Relaxed structures: R-3m RbErS2(0001) on Fd-3m C(111)

6 cells of RbErS2(0001) on 14 of C(111), with [1-100] along [2-31]; the film is strained by −3.9% and −3.9% in the plane and +2.5% along its normal. The learned potential PET-MAD placed the film on the substrate, for up to three pairs of terminations. DFT then relaxed up to 6 Å on each side of the interface, with the rest of the substrate held and the rest of the film rigid, and the same atoms of each slab alone.

The interface (196 C, 18 Er, 14 H, 18 Rb and 36 S atoms), relaxed in r2SCAN+rVV10:
282
Lattice="-1.2582 6.5379 0 -11.324 -2.1793 0 0 0 53.76" pbc="T T F"
H -10.064 -1.453 6.762
H -7.548 -1.453 6.762
H -11.322 0.726 6.762
H -8.806 0.726 6.762
H -6.29 0.726 6.762
H -3.773 0.726 6.762
H -1.257 0.726 6.762
H -10.064 2.905 6.762
H -7.548 2.905 6.762
H -5.031 2.905 6.762
H -2.515 2.905 6.762
H -6.29 5.085 6.762
H -3.773 5.085 6.762
H -1.257 5.085 6.762
C -10.065 -1.453 7.862
C -7.549 -1.453 7.862
C -11.324 0.726 7.862
C -8.807 0.726 7.862
C -6.291 0.726 7.862
C -3.774 0.726 7.862
C -1.258 0.726 7.862
C -10.065 2.905 7.862
C -7.549 2.905 7.862
C -5.032 2.905 7.862
C -2.516 2.905 7.862
C -6.291 5.085 7.862
C -3.774 5.085 7.862
C -1.258 5.085 7.862
C -11.323 -0.727 8.346
C -8.807 -0.727 8.346
C -6.29 -0.727 8.346
C -10.065 1.452 8.346
C -7.549 1.452 8.346
C -5.032 1.452 8.346
C -2.516 1.452 8.346
C -11.323 3.632 8.346
C -8.807 3.632 8.346
C -6.291 3.631 8.346
C -3.774 3.632 8.346
C -1.258 3.631 8.346
C -5.032 5.811 8.346
C -2.516 5.811 8.346
C -11.324 -0.727 9.888
C -8.807 -0.727 9.888
C -6.291 -0.727 9.888
C -3.775 -0.727 9.888
C -10.066 1.453 9.888
C -7.549 1.452 9.888
C -5.033 1.453 9.888
C -2.516 1.452 9.888
C -11.324 3.632 9.888
C -8.807 3.632 9.888
C -6.291 3.632 9.888
C -3.775 3.632 9.888
C -1.258 3.632 9.888
C -2.516 5.811 9.888
C -10.066 -0.001 10.4
C -7.549 -0.001 10.4
C -5.033 -0.001 10.4
C -2.516 -0.001 10.4
C 0 0 10.4
C -11.324 2.179 10.4
C -8.807 2.179 10.4
C -6.291 2.179 10.4
C -3.774 2.179 10.4
C -1.258 2.179 10.4
C -10.066 4.358 10.4
C -7.549 4.358 10.4
C -5.033 4.358 10.4
C -2.516 4.358 10.4
C -10.066 0 11.938
C -7.549 0 11.938
C -5.033 0 11.938
C -2.517 0 11.938
C 0 0 11.938
C -11.324 2.179 11.938
C -8.808 2.179 11.938
C -6.291 2.179 11.938
C -3.775 2.179 11.938
C -1.258 2.179 11.938
C -10.066 4.359 11.938
C -7.549 4.359 11.938
C -5.033 4.359 11.938
C -2.517 4.359 11.938
C -10.066 -1.453 12.452
C -7.549 -1.453 12.452
C -11.324 0.726 12.452
C -8.808 0.726 12.452
C -6.291 0.726 12.452
C -3.775 0.726 12.452
C -1.258 0.726 12.452
C -10.066 2.906 12.452
C -7.549 2.906 12.452
C -5.033 2.906 12.452
C -2.517 2.906 12.452
C -6.291 5.085 12.452
C -3.775 5.085 12.452
C -1.258 5.085 12.452
C -10.066 -1.453 13.993
C -7.549 -1.453 13.993
C -11.324 0.726 13.993
C -8.808 0.726 13.993
C -6.291 0.726 13.993
C -3.775 0.726 13.993
C -1.258 0.726 13.993
C -10.066 2.906 13.993
C -7.549 2.906 13.993
C -5.033 2.906 13.993
C -2.517 2.906 13.993
C -6.291 5.085 13.993
C -3.775 5.085 13.993
C -1.258 5.085 13.993
C -11.324 -0.726 14.506
C -8.808 -0.726 14.506
C -6.291 -0.726 14.506
C -3.775 -0.726 14.506
C -10.066 1.453 14.506
C -7.549 1.453 14.506
C -5.033 1.453 14.506
C -2.517 1.453 14.506
C -11.324 3.632 14.506
C -8.808 3.632 14.506
C -6.291 3.632 14.506
C -3.775 3.632 14.506
C -1.258 3.632 14.506
C -2.517 5.811 14.506
C -11.324 -0.726 16.047
C -8.808 -0.726 16.047
C -6.291 -0.726 16.047
C -3.775 -0.726 16.047
C -10.066 1.453 16.047
C -7.549 1.453 16.047
C -5.033 1.453 16.047
C -2.517 1.453 16.047
C -11.324 3.632 16.047
C -8.808 3.632 16.047
C -6.291 3.632 16.047
C -3.775 3.632 16.047
C -1.258 3.632 16.047
C -2.517 5.811 16.047
C -10.066 0 16.561
C -7.549 0 16.561
C -5.033 0 16.561
C -2.517 0 16.561
C 0 0 16.561
C -11.324 2.179 16.561
C -8.808 2.179 16.561
C -6.291 2.179 16.561
C -3.775 2.179 16.561
C -1.258 2.179 16.561
C -10.066 4.359 16.561
C -7.549 4.359 16.561
C -5.033 4.359 16.561
C -2.517 4.359 16.561
C -10.069 -0.002 18.121
C -7.546 -0.003 18.127
C -5.034 -0.004 18.11
C -2.516 -0.001 18.119
C -11.322 2.172 18.115
C -8.807 2.178 18.127
C -6.296 2.177 18.118
C -3.776 2.175 18.114
C -1.263 2.181 18.12
C -10.068 4.358 18.106
C -7.554 4.357 18.11
C -5.034 4.358 18.121
C -2.514 4.358 18.127
C -1.258 6.537 18.112
C -10.069 -1.456 18.59
C -11.33 0.716 18.609
C -8.81 0.719 18.624
C -6.285 0.722 18.604
C -3.778 0.721 18.587
C -1.256 0.73 18.605
C -10.066 2.909 18.587
C -7.553 2.913 18.601
C -5.037 2.901 18.591
C -2.517 2.902 18.611
C -8.809 5.082 18.592
C -6.295 5.081 18.594
C -3.775 5.087 18.605
C -1.251 5.087 18.586
C -10.072 -1.456 20.247
C -3.779 0.72 20.23
C -11.329 0.719 20.257
C -8.81 0.726 20.33
C -6.306 0.72 20.295
C -1.266 0.723 20.282
C -10.071 2.895 20.298
C -7.555 2.896 20.294
C -5.038 2.905 20.279
C -2.524 2.898 20.298
C -8.809 5.083 20.259
C -6.296 5.081 20.274
C -3.781 5.077 20.344
C -1.264 5.079 20.293
C -5.041 1.449 20.494
C -11.328 3.627 20.514
C -8.814 3.624 20.525
C -6.296 3.627 20.546
C -11.323 -0.735 20.593
C -8.811 -0.734 20.564
C -6.298 -0.731 20.591
C -10.075 1.449 20.612
C -2.534 1.44 20.612
C -3.78 3.622 20.609
C -1.264 3.632 20.569
C -5.04 5.809 20.555
C -2.522 5.805 20.553
C -7.551 1.451 20.667
Rb -8.913 0.595 23.314
Rb -5.148 1.32 23.318
Rb -1.351 2.172 23.266
S -8.477 -1.557 25.596
S -4.71 -0.829 25.589
S -0.932 -0.085 25.566
S -10.996 1.368 25.593
S -7.227 2.082 25.593
S -3.454 2.815 25.58
Er -10.579 -0.83 27.075
Er -6.802 -0.107 27.085
Er -3.025 0.624 27.068
Er -9.321 2.82 27.075
Er -5.548 3.546 27.067
Er -1.777 4.282 27.056
S -8.903 0.634 28.631
S -5.123 1.363 28.627
S -1.355 2.095 28.62
S -11.422 3.534 28.628
S -7.638 4.257 28.635
S -3.866 4.989 28.624
Rb -8.479 -1.545 30.998
Rb -4.704 -0.819 30.998
Rb -0.93 -0.093 30.998
Rb -10.995 1.36 30.998
Rb -7.221 2.087 30.998
Rb -3.446 2.813 30.998
S -10.576 -0.819 33.372
S -6.801 -0.092 33.372
S -3.026 0.634 33.372
S -9.318 2.813 33.372
S -5.543 3.54 33.372
S -1.768 4.266 33.372
Er -8.898 0.634 34.898
Er -5.123 1.36 34.898
Er -1.348 2.087 34.898
Er -11.414 3.54 34.898
Er -7.64 4.266 34.898
Er -3.865 4.992 34.898
S -8.479 -1.545 36.425
S -4.704 -0.819 36.425
S -0.929 -0.092 36.425
S -10.995 1.36 36.425
S -7.22 2.087 36.425
S -3.446 2.813 36.425
Rb -10.576 -0.819 38.798
Rb -6.801 -0.092 38.798
Rb -3.027 0.634 38.798
Rb -9.318 2.813 38.798
Rb -5.543 3.54 38.798
Rb -1.769 4.266 38.798
S -8.899 0.629 41.146
S -5.125 1.355 41.146
S -1.35 2.081 41.146
S -11.419 3.547 41.137
S -7.644 4.274 41.137
S -3.869 5 41.137
Er -8.481 -1.562 42.709
Er -4.706 -0.835 42.709
Er -0.931 -0.109 42.709
Er -11.002 1.371 42.704
Er -7.228 2.098 42.704
Er -3.453 2.824 42.704
S -10.577 -0.829 44.254
S -6.802 -0.103 44.254
S -3.027 0.624 44.254
S -9.321 2.826 44.254
S -5.547 3.552 44.254
S -1.772 4.279 44.254
Rb -8.903 0.648 46.359
Rb -5.129 1.374 46.359
Rb -1.354 2.1 46.359

The slab of Fd-3m C(111) alone (196 C and 14 H atoms), relaxed in r2SCAN+rVV10:
210
Lattice="-1.2582 6.5379 0 -11.324 -2.1793 0 0 0 28" pbc="T T F"
H -10.064 -1.453 7.022
H -7.548 -1.453 7.022
H -11.322 0.726 7.022
H -8.806 0.726 7.022
H -6.29 0.726 7.022
H -3.773 0.726 7.022
H -1.257 0.726 7.022
H -10.064 2.905 7.022
H -7.548 2.905 7.022
H -5.031 2.905 7.022
H -2.515 2.905 7.022
H -6.29 5.085 7.022
H -3.773 5.085 7.022
H -1.257 5.085 7.022
C -10.065 -1.453 8.123
C -7.549 -1.453 8.123
C -11.324 0.726 8.123
C -8.807 0.726 8.123
C -6.291 0.726 8.123
C -3.774 0.726 8.123
C -1.258 0.726 8.123
C -10.065 2.905 8.123
C -7.549 2.905 8.123
C -5.032 2.905 8.123
C -2.516 2.905 8.123
C -6.291 5.085 8.123
C -3.774 5.085 8.123
C -1.258 5.085 8.123
C -11.323 -0.727 8.607
C -8.807 -0.727 8.607
C -6.29 -0.727 8.607
C -10.065 1.452 8.607
C -7.549 1.452 8.607
C -5.032 1.452 8.607
C -2.516 1.452 8.607
C -11.323 3.632 8.607
C -8.807 3.632 8.607
C -6.291 3.631 8.607
C -3.774 3.632 8.607
C -1.258 3.631 8.607
C -5.032 5.811 8.607
C -2.516 5.811 8.607
C -11.324 -0.727 10.149
C -8.807 -0.727 10.149
C -6.291 -0.727 10.149
C -3.775 -0.727 10.149
C -10.066 1.453 10.149
C -7.549 1.452 10.149
C -5.033 1.453 10.149
C -2.516 1.452 10.149
C -11.324 3.632 10.149
C -8.807 3.632 10.149
C -6.291 3.632 10.149
C -3.775 3.632 10.149
C -1.258 3.632 10.149
C -2.516 5.811 10.149
C -10.066 -0.001 10.661
C -7.549 -0.001 10.661
C -5.033 -0.001 10.661
C -2.516 -0.001 10.661
C 0 0 10.661
C -11.324 2.179 10.661
C -8.807 2.179 10.661
C -6.291 2.179 10.661
C -3.774 2.179 10.661
C -1.258 2.179 10.661
C -10.066 4.358 10.661
C -7.549 4.358 10.661
C -5.033 4.358 10.661
C -2.516 4.358 10.661
C -10.066 0 12.199
C -7.549 0 12.199
C -5.033 0 12.199
C -2.517 0 12.199
C 0 0 12.199
C -11.324 2.179 12.199
C -8.808 2.179 12.199
C -6.291 2.179 12.199
C -3.775 2.179 12.199
C -1.258 2.179 12.199
C -10.066 4.359 12.199
C -7.549 4.359 12.199
C -5.033 4.359 12.199
C -2.517 4.359 12.199
C -10.066 -1.453 12.712
C -7.549 -1.453 12.712
C -11.324 0.726 12.712
C -8.808 0.726 12.712
C -6.291 0.726 12.712
C -3.775 0.726 12.712
C -1.258 0.726 12.712
C -10.066 2.906 12.712
C -7.549 2.906 12.712
C -5.033 2.906 12.712
C -2.517 2.906 12.712
C -6.291 5.085 12.712
C -3.775 5.085 12.712
C -1.258 5.085 12.712
C -10.066 -1.453 14.253
C -7.549 -1.453 14.253
C -11.324 0.726 14.253
C -8.808 0.726 14.253
C -6.291 0.726 14.253
C -3.775 0.726 14.253
C -1.258 0.726 14.253
C -10.066 2.906 14.253
C -7.549 2.906 14.253
C -5.033 2.906 14.253
C -2.517 2.906 14.253
C -6.291 5.085 14.253
C -3.775 5.085 14.253
C -1.258 5.085 14.253
C -11.324 -0.726 14.767
C -8.808 -0.726 14.767
C -6.291 -0.726 14.767
C -3.775 -0.726 14.767
C -10.066 1.453 14.767
C -7.549 1.453 14.767
C -5.033 1.453 14.767
C -2.517 1.453 14.767
C -11.324 3.632 14.767
C -8.808 3.632 14.767
C -6.291 3.632 14.767
C -3.775 3.632 14.767
C -1.258 3.632 14.767
C -2.517 5.811 14.767
C -11.324 -0.726 16.308
C -8.808 -0.726 16.308
C -6.291 -0.726 16.308
C -3.775 -0.726 16.308
C -10.066 1.453 16.308
C -7.549 1.453 16.308
C -5.033 1.453 16.308
C -2.517 1.453 16.308
C -11.324 3.632 16.308
C -8.808 3.632 16.308
C -6.291 3.632 16.308
C -3.775 3.632 16.308
C -1.258 3.632 16.308
C -2.517 5.811 16.308
C -10.066 0 16.822
C -7.549 0 16.822
C -5.033 0 16.822
C -2.517 0 16.822
C 0 0 16.822
C -11.324 2.179 16.822
C -8.808 2.179 16.822
C -6.291 2.179 16.822
C -3.775 2.179 16.822
C -1.258 2.179 16.822
C -10.066 4.359 16.822
C -7.549 4.359 16.822
C -5.033 4.359 16.822
C -2.517 4.359 16.822
C -10.066 0.001 18.379
C -7.548 0 18.379
C -5.034 0 18.378
C -2.516 -0.001 18.379
C 0 0.001 18.378
C -11.325 2.18 18.379
C -8.806 2.18 18.379
C -6.291 2.181 18.379
C -3.775 2.175 18.379
C -1.259 2.179 18.379
C -10.066 4.359 18.379
C -7.547 4.36 18.379
C -5.032 4.356 18.379
C -2.518 4.357 18.379
C -10.066 -1.452 18.86
C -11.325 0.726 18.861
C -8.807 0.726 18.86
C -6.291 0.728 18.862
C -3.775 0.723 18.864
C -1.259 0.726 18.862
C -10.065 2.905 18.86
C -7.549 2.907 18.862
C -5.031 2.904 18.863
C -2.519 2.904 18.862
C -8.807 5.084 18.861
C -6.288 5.086 18.862
C -3.776 5.084 18.863
C -1.26 5.085 18.86
C -10.066 -1.454 20.547
C -11.324 0.725 20.549
C -8.806 0.725 20.549
C -6.291 0.725 20.549
C -1.258 0.725 20.549
C -10.066 2.904 20.548
C -2.518 2.905 20.55
C -8.808 5.084 20.549
C -6.291 5.084 20.55
C -1.258 5.084 20.548
C -3.774 0.727 20.551
C -7.55 2.905 20.55
C -5.033 2.906 20.551
C -3.776 5.086 20.551
C -11.324 -0.728 20.815
C -8.809 -0.728 20.815
C -6.292 -0.728 20.816
C -3.776 -0.726 20.817
C -10.065 1.451 20.815
C -7.549 1.452 20.816
C -5.033 1.453 20.816
C -2.515 1.453 20.817
C -11.324 3.631 20.814
C -8.809 3.631 20.815
C -6.292 3.631 20.816
C -3.775 3.633 20.816
C -1.259 3.631 20.816
C -2.516 5.81 20.816

The strained slab of R-3m RbErS2(0001) alone (18 Er, 18 Rb and 36 S atoms), relaxed in r2SCAN+rVV10:
72
Lattice="-1.2582 6.5379 0 -11.324 -2.1793 0 0 0 36" pbc="T T F"
Rb -8.84 0.665 6.633
Rb -5.065 1.392 6.633
Rb -1.291 2.118 6.633
S -8.418 -1.526 8.677
S -4.644 -0.8 8.677
S -0.869 -0.073 8.677
S -10.941 1.409 8.685
S -7.166 2.135 8.685
S -3.391 2.862 8.685
Er -10.515 -0.802 10.201
Er -6.74 -0.076 10.201
Er -2.966 0.651 10.201
Er -9.263 2.864 10.206
Er -5.489 3.59 10.206
Er -1.714 4.317 10.206
S -8.841 0.672 11.72
S -5.067 1.399 11.72
S -1.292 2.125 11.72
S -11.356 3.569 11.731
S -7.582 4.295 11.731
S -3.807 5.022 11.731
Rb -8.421 -1.511 14.099
Rb -4.647 -0.785 14.099
Rb -0.872 -0.058 14.099
Rb -10.938 1.395 14.099
Rb -7.163 2.121 14.099
Rb -3.388 2.848 14.099
S -10.518 -0.784 16.473
S -6.743 -0.058 16.473
S -2.969 0.668 16.473
S -9.26 2.848 16.473
S -5.485 3.574 16.473
S -1.711 4.301 16.473
Er -8.84 0.668 18
Er -5.065 1.395 18
Er -1.291 2.121 18
Er -11.357 3.574 18
Er -7.582 4.3 18
Er -3.807 5.027 18
S -8.421 -1.511 19.527
S -4.646 -0.784 19.527
S -0.872 -0.058 19.527
S -10.937 1.395 19.527
S -7.163 2.121 19.527
S -3.388 2.848 19.527
Rb -10.518 -0.785 21.9
Rb -6.744 -0.058 21.9
Rb -2.969 0.668 21.9
Rb -9.26 2.848 21.9
Rb -5.486 3.574 21.9
Rb -1.711 4.3 21.9
S -8.842 0.663 24.247
S -5.067 1.389 24.247
S -1.292 2.116 24.247
S -11.361 3.582 24.239
S -7.586 4.308 24.239
S -3.812 5.034 24.239
Er -8.423 -1.527 25.81
Er -4.648 -0.801 25.81
Er -0.874 -0.074 25.81
Er -10.944 1.406 25.805
Er -7.17 2.132 25.805
Er -3.395 2.859 25.805
S -10.519 -0.795 27.355
S -6.744 -0.069 27.355
S -2.97 0.658 27.355
S -9.264 2.86 27.355
S -5.489 3.587 27.355
S -1.714 4.313 27.355
Rb -8.846 0.682 29.46
Rb -5.071 1.408 29.46
Rb -1.296 2.135 29.46
